Relaxed crystal structures

SrLaFe2HO5 (P4/mmm), relaxed in r2SCAN+U:
{"group": "P4/mmm", "cell": {"a": 3.946, "c": 7.551}, "sites": [["La", "1a", 0, 0, 0], ["Sr", "1b", 0, 0, 0.5], ["Fe", "2h", 0.5, 0.5, 0.2557], ["O", "1c", 0.5, 0.5, 0], ["H", "1d", 0.5, 0.5, 0.5], ["O", "4i", 0, 0.5, 0.2564]]}

SrLaFeTcO6 (P4/mmm), relaxed in r2SCAN+U:
{"group": "P4/mmm", "cell": {"a": 3.93, "c": 16.009}, "sites": [["Sr", "1a", 0, 0, 0], ["Sr", "1b", 0, 0, 0.5], ["La", "2g", 0, 0, 0.2377], ["Fe", "2h", 0.5, 0.5, 0.1201], ["Tc", "2h", 0.5, 0.5, 0.3746], ["O", "1c", 0.5, 0.5, 0], ["O", "1d", 0.5, 0.5, 0.5], ["O", "2h", 0.5, 0.5, 0.2519], ["O", "4i", 0, 0.5, 0.1335], ["O", "4i", 0, 0.5, 0.3722]]}

Sr2LaYFe2Al2O11 (P4/mmm), relaxed in r2SCAN+U:
{"group": "P4/mmm", "cell": {"a": 3.81, "c": 15.665}, "sites": [["Y", "1a", 0, 0, 0], ["La", "1b", 0, 0, 0.5], ["Sr", "2g", 0, 0, 0.2586], ["Al", "2h", 0.5, 0.5, 0.1226], ["Fe", "2h", 0.5, 0.5, 0.3725], ["O", "1d", 0.5, 0.5, 0.5], ["O", "2h", 0.5, 0.5, 0.2331], ["O", "4i", 0, 0.5, 0.0905], ["O", "4i", 0, 0.5, 0.3743]]}

NaSr2LaFe2Os2O12 (P4/mmm), relaxed in r2SCAN+U:
{"group": "P4/mmm", "cell": {"a": 3.887, "c": 15.869}, "sites": [["La", "1a", 0, 0, 0], ["Na", "1b", 0, 0, 0.5], ["Sr", "2g", 0, 0, 0.2384], ["Fe", "2h", 0.5, 0.5, 0.1229], ["Os", "2h", 0.5, 0.5, 0.3781], ["O", "1c", 0.5, 0.5, 0], ["O", "1d", 0.5, 0.5, 0.5], ["O", "2h", 0.5, 0.5, 0.2568], ["O", "4i", 0, 0.5, 0.1222], ["O", "4i", 0, 0.5, 0.3758]]}

SrLaFeReO6 (P4/mmm), relaxed in r2SCAN+U:
{"group": "P4/mmm", "cell": {"a": 3.938, "c": 16.038}, "sites": [["Sr", "1a", 0, 0, 0], ["Sr", "1b", 0, 0, 0.5], ["La", "2g", 0, 0, 0.2357], ["Fe", "2h", 0.5, 0.5, 0.12], ["Re", "2h", 0.5, 0.5, 0.3744], ["O", "1c", 0.5, 0.5, 0], ["O", "1d", 0.5, 0.5, 0.5], ["O", "2h", 0.5, 0.5, 0.2511], ["O", "4i", 0, 0.5, 0.1329], ["O", "4i", 0, 0.5, 0.3724]]}

SrAcFeReO6 (P4/mmm), relaxed in r2SCAN+U:
{"group": "P4/mmm", "cell": {"a": 3.961, "c": 16.225}, "sites": [["Sr", "1a", 0, 0, 0], ["Sr", "1b", 0, 0, 0.5], ["Ac", "2g", 0, 0, 0.2381], ["Fe", "2h", 0.5, 0.5, 0.1176], ["Re", "2h", 0.5, 0.5, 0.3762], ["O", "1c", 0.5, 0.5, 0], ["O", "1d", 0.5, 0.5, 0.5], ["O", "2h", 0.5, 0.5, 0.2527], ["O", "4i", 0, 0.5, 0.1305], ["O", "4i", 0, 0.5, 0.3748]]}

KSr2LaFe2Os2O12 (P4/mmm), relaxed in r2SCAN+U:
{"group": "P4/mmm", "cell": {"a": 3.902, "c": 15.891}, "sites": [["La", "1a", 0, 0, 0], ["K", "1b", 0, 0, 0.5], ["Sr", "2g", 0, 0, 0.2374], ["Fe", "2h", 0.5, 0.5, 0.1224], ["Os", "2h", 0.5, 0.5, 0.3765], ["O", "1c", 0.5, 0.5, 0], ["O", "1d", 0.5, 0.5, 0.5], ["O", "2h", 0.5, 0.5, 0.2556], ["O", "4i", 0, 0.5, 0.1216], ["O", "4i", 0, 0.5, 0.3725]]}

Sr3CaFe2Re2O11 (P4/mmm), relaxed in r2SCAN+U:
{"group": "P4/mmm", "cell": {"a": 3.921, "c": 15.276}, "sites": [["Ca", "1a", 0, 0, 0], ["Sr", "1b", 0, 0, 0.5], ["Sr", "2g", 0, 0, 0.2208], ["Fe", "2h", 0.5, 0.5, 0.1017], ["Re", "2h", 0.5, 0.5, 0.3685], ["O", "1d", 0.5, 0.5, 0.5], ["O", "2h", 0.5, 0.5, 0.242], ["O", "4i", 0, 0.5, 0.0995], ["O", "4i", 0, 0.5, 0.3715]]}
